Relaxed structures: P63/mmc BaAgP(0001) on Fd-3m Si(100)

6 cells of BaAgP(0001) on 7 of Si(100), with [1-210] along [01-3]; the film is strained by +3.6% and −4.7% in the plane and +0.8% along its normal. The learned potential PET-MAD placed the film on the substrate, for up to three pairs of terminations. DFT then relaxed up to 6 Å on each side of the interface, with the rest of the substrate held and the rest of the film rigid, and the same atoms of each slab alone.

The interface (30 Ag, 30 Ba, 14 H, 30 P and 119 Si atoms), relaxed in r2SCAN+rVV10:
223
Lattice="3.8403 7.6806 0 -11.5209 3.8403 0 0 0 60.48" pbc="T T F"
H -1.918 1.659 7.344
H -9.598 5.5 7.344
H -5.758 5.5 7.344
H -1.918 5.5 7.344
H 1.923 5.5 7.344
H -5.758 9.34 7.344
H -1.918 9.34 7.344
H -9.606 3.691 8.494
H -5.766 3.69 8.494
H -1.926 3.691 8.494
H -9.606 7.531 8.494
H -5.766 7.531 8.494
H -1.926 7.531 8.494
H 1.915 7.531 8.494
Si -5.761 2.223 8.718
Si -1.921 2.223 8.718
Si -9.601 6.063 8.718
Si -5.761 6.063 8.718
Si -1.921 6.063 8.718
Si 1.92 6.063 8.718
Si -5.761 9.904 8.718
Si -3.842 1.895 10.009
Si -0.001 1.895 10.009
Si -7.682 5.736 10.009
Si -3.842 5.736 10.009
Si -0.001 5.736 10.009
Si -7.682 9.576 10.009
Si -3.842 9.576 10.009
Si -7.68 3.818 11.365
Si -3.84 3.818 11.365
Si 0 3.818 11.365
Si -7.68 7.658 11.365
Si -3.84 7.658 11.365
Si 0 7.658 11.365
Si -7.68 11.498 11.365
Si -9.601 3.842 12.721
Si -5.761 3.842 12.721
Si -1.921 3.842 12.721
Si 1.92 3.842 12.721
Si -5.761 7.683 12.721
Si -1.921 7.683 12.721
Si 1.92 7.683 12.721
Si -5.76 1.92 14.076
Si -1.92 1.92 14.076
Si -9.601 5.76 14.076
Si -5.76 5.76 14.076
Si -1.92 5.76 14.076
Si 1.92 5.76 14.076
Si -5.76 9.601 14.076
Si -3.84 1.92 15.434
Si 0 1.92 15.434
Si -7.681 5.76 15.434
Si -3.84 5.76 15.434
Si 0 5.76 15.434
Si -7.681 9.601 15.434
Si -3.84 9.601 15.434
Si 0 0 16.791
Si -7.681 3.84 16.791
Si -3.84 3.84 16.791
Si 0 3.84 16.791
Si -7.681 7.681 16.791
Si -3.84 7.681 16.791
Si 0 7.681 16.791
Si -9.601 3.84 18.149
Si -5.76 3.84 18.149
Si -1.92 3.84 18.149
Si 1.92 3.84 18.149
Si -5.76 7.681 18.149
Si -1.92 7.681 18.149
Si 1.92 7.681 18.149
Si -5.76 1.92 19.507
Si -1.92 1.92 19.507
Si -9.601 5.76 19.507
Si -5.76 5.76 19.507
Si -1.92 5.76 19.507
Si 1.92 5.76 19.507
Si -5.76 9.601 19.507
Si -3.84 1.92 20.865
Si 0 1.92 20.865
Si -7.681 5.76 20.865
Si -3.84 5.76 20.865
Si 0 5.76 20.865
Si -7.681 9.601 20.865
Si -3.84 9.601 20.865
Si 0 0 22.223
Si -7.681 3.84 22.223
Si -3.84 3.84 22.223
Si 0 3.84 22.223
Si -7.681 7.681 22.223
Si -3.84 7.681 22.223
Si 0 7.681 22.223
Si -9.601 3.84 23.58
Si -5.76 3.84 23.58
Si -1.92 3.84 23.58
Si 1.92 3.84 23.58
Si -5.76 7.681 23.58
Si -1.92 7.681 23.58
Si 1.92 7.681 23.58
Si -5.76 1.92 24.938
Si -1.92 1.92 24.938
Si -9.601 5.76 24.938
Si -5.76 5.76 24.938
Si -1.92 5.76 24.938
Si 1.92 5.76 24.938
Si -5.76 9.601 24.938
Si -3.835 1.848 26.282
Si -0.005 1.95 26.312
Si -7.683 5.726 26.303
Si 0.004 5.694 26.286
Si -3.845 5.845 26.266
Si -7.673 9.597 26.337
Si -3.851 9.621 26.284
Si -3.817 3.858 27.468
Si -0.013 0.053 27.677
Si -7.716 3.813 27.704
Si 0.017 3.835 27.745
Si -7.649 7.62 27.661
Si 0.01 7.569 27.657
Si -3.927 7.756 27.684
Si -5.661 3.882 28.88
Si -2.019 3.896 28.97
Si -1.967 7.627 28.956
Si -9.658 3.855 29.106
Si 1.928 7.578 29.066
Si -9.534 7.685 29.074
Si -5.807 7.667 29.148
Si -4.984 1.908 29.961
Si -2.711 1.939 30.072
Si -8.764 5.791 30.225
Si -2.781 5.759 30.198
Si -5.139 5.684 30.335
Si 2.619 5.685 30.427
Si -6.492 9.579 30.39
Ba -7.444 3.026 31.532
Ba -0.18 6.776 31.679
Ba -0.122 1.69 31.973
Ag -4.11 2.12 32.412
Ag -2.519 4.441 32.492
P -5.122 5.088 32.555
Ag -8.053 6.075 32.616
Ag -3.569 7.039 32.602
Ag 1.987 4.816 32.758
Ag -6.289 9.857 32.877
P -2.344 8.799 33.598
P -0.346 4.366 33.685
P -9.41 4.316 33.803
P 1.441 8.462 33.809
P -7.472 8.074 33.929
Ba -0.694 7.003 35.645
Ba -5.144 7.138 35.615
Ba -2.576 3.192 35.701
Ba -7.123 3.271 35.705
Ba -9.734 6.938 35.708
Ba -7.922 10.847 35.652
P -4.74 1.911 37.947
P -0.26 1.911 37.947
Ag -9.461 4.467 37.949
Ag -4.981 4.467 37.949
Ag -0.501 4.467 37.949
P -7.301 5.751 37.947
P -2.82 5.751 37.947
P 1.66 5.751 37.947
Ag -7.541 8.308 37.949
Ag -3.061 8.308 37.949
Ag 1.42 8.308 37.949
P -5.381 9.591 37.947
Ba -7.114 3.192 40.181
Ba -2.633 3.192 40.181
Ba -9.674 7.032 40.181
Ba -5.193 7.032 40.181
Ba -0.713 7.032 40.181
Ba -7.754 10.873 40.181
Ag -4.766 1.919 42.413
Ag -0.285 1.919 42.413
P -9.486 4.476 42.414
P -5.006 4.476 42.414
P -0.526 4.476 42.414
Ag -7.326 5.76 42.413
Ag -2.846 5.76 42.413
Ag 1.635 5.759 42.413
P -7.566 8.316 42.414
P -3.086 8.316 42.414
P 1.395 8.316 42.414
Ag -5.406 9.6 42.413
Ba -7.114 3.194 44.647
Ba -2.633 3.194 44.647
Ba -9.674 7.034 44.647
Ba -5.193 7.034 44.647
Ba -0.713 7.034 44.647
Ba -7.754 10.875 44.647
P -4.74 1.911 46.881
P -0.26 1.911 46.881
Ag -9.461 4.467 46.882
Ag -4.981 4.467 46.882
Ag -0.501 4.467 46.882
P -7.301 5.751 46.881
P -2.82 5.751 46.881
P 1.66 5.751 46.881
Ag -7.541 8.308 46.882
Ag -3.061 8.308 46.882
Ag 1.42 8.308 46.882
P -5.381 9.591 46.881
Ba -7.078 3.234 49.126
Ba -2.681 3.155 49.105
Ba -5.241 6.995 49.105
Ba -9.639 7.074 49.126
Ba -0.678 7.074 49.126
Ba -7.801 10.836 49.105
P -9.516 4.478 51.092
P -0.555 4.478 51.092
P -3.115 8.319 51.092
Ag -0.188 1.978 51.279
Ag -2.749 5.818 51.279
Ag -5.309 9.659 51.279
Ag -4.851 1.846 51.542
P -4.971 4.459 51.549
Ag -7.411 5.686 51.542
Ag 1.55 5.686 51.542
P -7.531 8.3 51.549
P 1.429 8.3 51.549
Ba -2.513 3.257 53.214
Ba -5.073 7.098 53.214
Ba -7.633 10.938 53.214

The strained slab of P63/mmc BaAgP(0001) alone (30 Ag, 30 Ba and 30 P atoms), relaxed in r2SCAN+rVV10:
90
Lattice="3.8403 7.6806 0 -11.5209 3.8403 0 0 0 35.84" pbc="T T F"
Ba -7.236 3.362 7.023
Ba -0.871 6.878 7.295
Ba -0.209 1.785 7.591
Ag -4.476 6.765 8.153
Ag -2.824 4.475 8.468
Ag -4.469 2.129 8.786
P -3 8.584 8.819
P -5.216 4.552 8.943
Ag 1.78 5.675 8.925
Ag -7.507 6.019 8.888
Ag -5.506 9.465 8.914
P -9.362 4.349 9.056
P -0.477 4.413 9.122
P 1.3 8.229 9.107
P -7.594 8.363 9.458
Ba -9.771 6.977 11.246
Ba -7.787 10.909 11.245
Ba -7.181 3.201 11.26
Ba -5.287 7.046 11.342
Ba -0.826 6.989 11.26
Ba -2.608 3.097 11.392
P -4.793 1.886 13.521
P -0.313 1.886 13.521
Ag -9.514 4.442 13.523
Ag -5.034 4.442 13.523
Ag -0.553 4.442 13.523
P -7.354 5.726 13.521
P -2.873 5.726 13.521
P 1.607 5.726 13.521
Ag -7.594 8.283 13.523
Ag -3.114 8.283 13.523
Ag 1.367 8.283 13.523
P -5.434 9.566 13.521
Ba -7.167 3.167 15.755
Ba -2.686 3.167 15.755
Ba -9.727 7.007 15.755
Ba -5.246 7.007 15.755
Ba -0.766 7.007 15.755
Ba -7.807 10.848 15.755
Ag -4.819 1.894 17.987
Ag -0.338 1.894 17.987
P -9.539 4.451 17.989
P -5.059 4.451 17.989
P -0.578 4.451 17.989
Ag -7.379 5.734 17.987
Ag -2.898 5.734 17.987
Ag 1.582 5.734 17.987
P -7.619 8.291 17.989
P -3.139 8.291 17.989
P 1.342 8.291 17.989
Ag -5.459 9.575 17.987
Ba -7.167 3.169 20.221
Ba -2.686 3.169 20.221
Ba -9.727 7.009 20.221
Ba -5.246 7.009 20.221
Ba -0.766 7.009 20.221
Ba -7.807 10.849 20.221
P -4.793 1.886 22.455
P -0.313 1.886 22.455
Ag -9.514 4.442 22.456
Ag -5.034 4.442 22.456
Ag -0.553 4.442 22.456
P -7.354 5.726 22.455
P -2.873 5.726 22.455
P 1.607 5.726 22.455
Ag -7.594 8.283 22.456
Ag -3.114 8.283 22.456
Ag 1.367 8.283 22.456
P -5.434 9.566 22.455
Ba -2.734 3.13 24.679
Ba -7.131 3.209 24.7
Ba -9.691 7.049 24.7
Ba -5.294 6.97 24.679
Ba -0.731 7.049 24.7
Ba -7.854 10.81 24.679
P -9.569 4.453 26.667
P -0.608 4.453 26.667
P -3.168 8.293 26.667
Ag -0.241 1.953 26.853
Ag -2.801 5.793 26.853
Ag -5.362 9.633 26.853
Ag -4.904 1.821 27.116
P -5.024 4.434 27.123
Ag -7.464 5.661 27.116
Ag 1.497 5.661 27.116
P -7.584 8.274 27.123
P 1.376 8.274 27.123
Ba -2.566 3.232 28.788
Ba -5.126 7.072 28.788
Ba -7.686 10.913 28.788
